Relaxed structures from a DFT study of CH2CHCC adsorbed on Mo(321)

They can include metastable forms and reference structures, such as a clean host or a free molecule. Learned potentials proposed many of the starting structures, and made any amorphous part.

A slab (C4H3Mo66), relaxed in rev-vdW-DF2 with the first 30 atoms held:
73
Lattice="9.9571 0 0 -1.9914 11.1768 0 0 0 25" pbc="T T F"
Mo 0 0 6
Mo 7.966 1.863 6
Mo 5.974 3.726 6
Mo 3.983 5.588 6
Mo 1.991 7.451 6
Mo 0 9.314 6
Mo 2.987 0.532 6.841
Mo 0.996 2.395 6.841
Mo 8.961 4.258 6.841
Mo 6.97 6.121 6.841
Mo 4.978 7.983 6.841
Mo 2.987 9.846 6.841
Mo 5.974 1.065 7.683
Mo 3.983 2.927 7.683
Mo 1.991 4.79 7.683
Mo 0 6.653 7.683
Mo 7.966 8.516 7.683
Mo 5.974 10.379 7.683
Mo 8.961 1.597 8.525
Mo 6.97 3.46 8.525
Mo 4.978 5.322 8.525
Mo 2.987 7.185 8.525
Mo 0.996 9.048 8.525
Mo -0.996 10.911 8.525
Mo 3.983 0.266 9.366
Mo 1.991 2.129 9.366
Mo 0 3.992 9.366
Mo 7.966 5.854 9.366
Mo 5.974 7.717 9.366
Mo 3.983 9.58 9.366
Mo 6.993 0.792 10.223
Mo 4.998 2.659 10.207
Mo 3.002 4.515 10.213
Mo 1.011 6.377 10.209
Mo -0.977 8.247 10.229
Mo 6.989 10.105 10.204
Mo 0.035 1.308 11.083
Mo 8.018 3.173 11.073
Mo 6.015 5.026 11.068
Mo 4.017 6.885 11.053
Mo 2.034 8.761 11.071
Mo 0.043 10.627 11.071
Mo 3.026 1.829 11.918
Mo 1.03 3.708 11.917
Mo -0.971 5.578 11.93
Mo 6.978 7.428 11.851
Mo 5.012 9.291 11.895
Mo 3.046 11.163 11.883
Mo 7.982 0.53 12.764
Mo 5.996 2.393 12.771
Mo 3.997 4.238 12.756
Mo 2.009 6.105 12.778
Mo 0.033 7.956 12.765
Mo 7.939 9.832 12.754
Mo 8.939 2.967 13.502
Mo 6.924 4.775 13.493
Mo 5 6.653 13.478
Mo 3.011 8.496 13.459
Mo 0.972 10.352 13.531
Mo 0.964 1.128 13.606
Mo 4.003 1.584 14.214
Mo 1.987 3.469 14.246
Mo 5.901 9.011 14.227
Mo 3.936 10.891 14.2
Mo -0.005 5.338 14.288
Mo 7.974 7.176 14.296
C -0.914 10.486 14.526
C -0.58 9.122 14.74
H 0.649 6.764 15.771
C -0.879 8.311 15.887
C -0.454 6.917 15.992
H -1.414 8.772 16.726
H -0.74 6.43 16.933

A slab (C4H3Mo66), relaxed in rev-vdW-DF2 with the first 30 atoms held:
73
Lattice="9.9571 0 0 -1.9914 11.1768 0 0 0 25" pbc="T T F"
Mo 0 0 6
Mo 7.966 1.863 6
Mo 5.974 3.726 6
Mo 3.983 5.588 6
Mo 1.991 7.451 6
Mo 0 9.314 6
Mo 2.987 0.532 6.841
Mo 0.996 2.395 6.841
Mo 8.961 4.258 6.841
Mo 6.97 6.121 6.841
Mo 4.978 7.983 6.841
Mo 2.987 9.846 6.841
Mo 5.974 1.065 7.683
Mo 3.983 2.927 7.683
Mo 1.991 4.79 7.683
Mo 0 6.653 7.683
Mo 7.966 8.516 7.683
Mo 5.974 10.379 7.683
Mo 8.961 1.597 8.525
Mo 6.97 3.46 8.525
Mo 4.978 5.322 8.525
Mo 2.987 7.185 8.525
Mo 0.996 9.048 8.525
Mo -0.996 10.911 8.525
Mo 3.983 0.266 9.366
Mo 1.991 2.129 9.366
Mo 0 3.992 9.366
Mo 7.966 5.854 9.366
Mo 5.974 7.717 9.366
Mo 3.983 9.58 9.366
Mo 6.994 0.795 10.216
Mo 5 2.649 10.218
Mo 3.011 4.515 10.214
Mo 1.015 6.386 10.218
Mo -0.984 8.243 10.197
Mo 6.987 10.104 10.226
Mo 0.021 10.623 11.04
Mo 0.048 1.306 11.072
Mo 8.004 3.166 11.079
Mo 6.018 5.022 11.069
Mo 4.031 6.902 11.063
Mo 2.026 8.771 11.068
Mo 3.018 1.843 11.917
Mo 1.031 3.708 11.918
Mo -0.957 5.567 11.901
Mo 7.014 7.431 11.909
Mo 5.04 9.303 11.897
Mo 3.027 11.137 11.91
Mo 0.007 7.995 12.717
Mo 8.012 0.541 12.787
Mo 5.982 2.357 12.779
Mo 4.026 4.247 12.774
Mo 2.051 6.082 12.78
Mo 8.001 9.842 12.758
Mo 0.98 1.084 13.498
Mo 8.909 2.906 13.488
Mo 6.978 4.793 13.502
Mo 4.994 6.653 13.482
Mo 2.961 8.444 13.528
Mo 0.969 10.454 13.6
Mo 1.956 3.441 14.236
Mo 7.905 7.171 14.241
Mo 5.931 9.023 14.215
Mo 3.94 10.848 14.236
Mo 3.943 1.642 14.251
Mo 0.039 5.399 14.254
C 0.919 7.252 14.576
C 1.348 8.547 14.912
C 0.976 9.674 15.694
C 1.946 10.794 15.735
H 2.977 10.421 16.063
H 0.079 9.695 16.323
H 3.626 0.419 16.431

A slab (C4H3Mo66), relaxed in rev-vdW-DF2 with the first 30 atoms held:
73
Lattice="9.9571 0 0 -1.9914 11.1768 0 0 0 25" pbc="T T F"
Mo 0 0 6
Mo 7.966 1.863 6
Mo 5.974 3.726 6
Mo 3.983 5.588 6
Mo 1.991 7.451 6
Mo 0 9.314 6
Mo 2.987 0.532 6.841
Mo 0.996 2.395 6.841
Mo 8.961 4.258 6.841
Mo 6.97 6.121 6.841
Mo 4.978 7.983 6.841
Mo 2.987 9.846 6.841
Mo 5.974 1.065 7.683
Mo 3.983 2.927 7.683
Mo 1.991 4.79 7.683
Mo 0 6.653 7.683
Mo 7.966 8.516 7.683
Mo 5.974 10.379 7.683
Mo 8.961 1.597 8.525
Mo 6.97 3.46 8.525
Mo 4.978 5.322 8.525
Mo 2.987 7.185 8.525
Mo 0.996 9.048 8.525
Mo -0.996 10.911 8.525
Mo 3.983 0.266 9.366
Mo 1.991 2.129 9.366
Mo 0 3.992 9.366
Mo 7.966 5.854 9.366
Mo 5.974 7.717 9.366
Mo 3.983 9.58 9.366
Mo 6.994 0.789 10.214
Mo 4.997 2.661 10.218
Mo 2.998 4.517 10.197
Mo 1.013 6.378 10.226
Mo -0.972 8.246 10.216
Mo 6.991 10.1 10.218
Mo 4.004 6.898 11.04
Mo 0.043 1.296 11.07
Mo 8.014 3.176 11.063
Mo 6.008 5.045 11.068
Mo 2.039 8.757 11.072
Mo 0.038 10.617 11.079
Mo 3.026 1.841 11.901
Mo 1.039 3.705 11.909
Mo -0.934 5.577 11.898
Mo 7.009 7.411 11.91
Mo 5.009 9.294 11.917
Mo 3.022 11.159 11.918
Mo 3.989 4.269 12.716
Mo 8.008 0.521 12.774
Mo 6.034 2.356 12.78
Mo 2.026 6.116 12.758
Mo 0.045 7.992 12.787
Mo 7.973 9.808 12.779
Mo 1.003 1.067 13.502
Mo 8.976 2.927 13.483
Mo 6.942 4.718 13.528
Mo 2.97 8.535 13.498
Mo 0.942 10.357 13.488
Mo 4.951 6.727 13.599
Mo 1.932 3.445 14.241
Mo -0.044 5.297 14.215
Mo 7.921 7.12 14.236
Mo 3.947 10.892 14.237
Mo 4.02 1.674 14.254
Mo 5.934 9.091 14.251
C 4.897 3.526 14.577
C 5.329 4.82 14.912
C 4.956 5.947 15.694
C 5.927 7.066 15.737
H 6.957 6.693 16.065
H 4.059 5.969 16.322
H 5.616 7.869 16.433

A slab (C4H3Mo66), relaxed in rev-vdW-DF2 with the first 30 atoms held:
73
Lattice="9.9571 0 0 -1.9914 11.1768 0 0 0 25" pbc="T T F"
Mo 0 0 6
Mo 7.966 1.863 6
Mo 5.974 3.726 6
Mo 3.983 5.588 6
Mo 1.991 7.451 6
Mo 0 9.314 6
Mo 2.987 0.532 6.841
Mo 0.996 2.395 6.841
Mo 8.961 4.258 6.841
Mo 6.97 6.121 6.841
Mo 4.978 7.983 6.841
Mo 2.987 9.846 6.841
Mo 5.974 1.065 7.683
Mo 3.983 2.927 7.683
Mo 1.991 4.79 7.683
Mo 0 6.653 7.683
Mo 7.966 8.516 7.683
Mo 5.974 10.379 7.683
Mo 8.961 1.597 8.525
Mo 6.97 3.46 8.525
Mo 4.978 5.322 8.525
Mo 2.987 7.185 8.525
Mo 0.996 9.048 8.525
Mo -0.996 10.911 8.525
Mo 3.983 0.266 9.366
Mo 1.991 2.129 9.366
Mo 0 3.992 9.366
Mo 7.966 5.854 9.366
Mo 5.974 7.717 9.366
Mo 3.983 9.58 9.366
Mo 6.988 0.794 10.219
Mo 4.993 2.656 10.218
Mo 3.001 4.51 10.197
Mo 1.012 6.378 10.224
Mo -0.979 8.25 10.208
Mo 6.983 10.109 10.215
Mo 0.034 1.308 11.069
Mo 7.998 3.184 11.085
Mo 6.012 5.039 11.075
Mo 4.019 6.883 11.079
Mo 2.025 8.762 11.058
Mo 0.031 10.62 11.066
Mo -0.955 5.594 11.847
Mo 3.007 1.831 11.909
Mo 1.017 3.71 11.876
Mo 7.02 7.416 11.911
Mo 5.012 9.284 11.907
Mo 3.021 11.151 11.899
Mo 3.992 4.21 12.744
Mo 2.006 6.114 12.731
Mo 7.982 0.517 12.769
Mo 6 2.344 12.78
Mo 0.012 7.959 12.778
Mo 7.987 9.831 12.76
Mo 0.952 1.098 13.49
Mo 8.977 2.945 13.475
Mo 2.927 8.575 13.486
Mo 0.959 10.401 13.494
Mo 6.957 4.804 13.568
Mo 4.885 6.725 13.594
Mo 3.967 1.508 14.227
Mo 7.977 7.159 14.225
Mo 5.937 9.036 14.222
Mo 3.95 10.87 14.233
Mo 1.995 3.471 14.305
Mo -0.009 5.336 14.262
C 5.22 4.76 14.586
C 3.92 5.036 14.898
H 1.457 6.163 15.7
C 2.992 4.643 15.923
C 1.593 5.069 15.945
H 3.404 4.138 16.803
H 1.058 4.793 16.864

A slab (C4H3Mo66), relaxed in rev-vdW-DF2 with the first 30 atoms held:
73
Lattice="9.9571 0 0 -1.9914 11.1768 0 0 0 25" pbc="T T F"
Mo 0 0 6
Mo 7.966 1.863 6
Mo 5.974 3.726 6
Mo 3.983 5.588 6
Mo 1.991 7.451 6
Mo 0 9.314 6
Mo 2.987 0.532 6.841
Mo 0.996 2.395 6.841
Mo 8.961 4.258 6.841
Mo 6.97 6.121 6.841
Mo 4.978 7.983 6.841
Mo 2.987 9.846 6.841
Mo 5.974 1.065 7.683
Mo 3.983 2.927 7.683
Mo 1.991 4.79 7.683
Mo 0 6.653 7.683
Mo 7.966 8.516 7.683
Mo 5.974 10.379 7.683
Mo 8.961 1.597 8.525
Mo 6.97 3.46 8.525
Mo 4.978 5.322 8.525
Mo 2.987 7.185 8.525
Mo 0.996 9.048 8.525
Mo -0.996 10.911 8.525
Mo 3.983 0.266 9.366
Mo 1.991 2.129 9.366
Mo 0 3.992 9.366
Mo 7.966 5.854 9.366
Mo 5.974 7.717 9.366
Mo 3.983 9.58 9.366
Mo 6.981 0.79 10.225
Mo 4.995 2.657 10.215
Mo 3.005 4.516 10.218
Mo 1.016 6.384 10.215
Mo -0.984 8.25 10.23
Mo 6.979 10.103 10.165
Mo 0.035 1.304 11.062
Mo 7.997 3.171 11.059
Mo 6.012 5.029 11.076
Mo 4.021 6.893 11.072
Mo 2.028 8.776 11.073
Mo 0.044 10.614 11.07
Mo 5.014 0.009 11.884
Mo 3.024 1.816 11.923
Mo 1.027 3.704 11.902
Mo -0.964 5.56 11.911
Mo 6.994 7.434 11.911
Mo 4.999 9.298 11.873
Mo 7.949 0.523 12.729
Mo 7.945 9.873 12.74
Mo 5.976 2.394 12.788
Mo 3.989 4.23 12.762
Mo 2.024 6.101 12.775
Mo 0.071 7.933 12.789
Mo 0.937 1.145 13.495
Mo 8.918 2.949 13.481
Mo 6.932 4.783 13.496
Mo 4.975 6.664 13.505
Mo 3.01 8.562 13.474
Mo 0.944 10.354 13.579
Mo 3.961 1.532 14.236
Mo 1.954 3.442 14.226
Mo -0.04 5.274 14.238
Mo 8.043 7.205 14.232
Mo 5.882 8.999 14.312
Mo 4.017 10.895 14.297
C -0.681 9.187 14.443
C 8.007 9.633 14.893
H 7.952 0.39 15.705
C 7.172 9.779 16.031
C 5.892 10.502 16.028
H 7.446 9.225 16.938
H 5.34 10.385 16.967
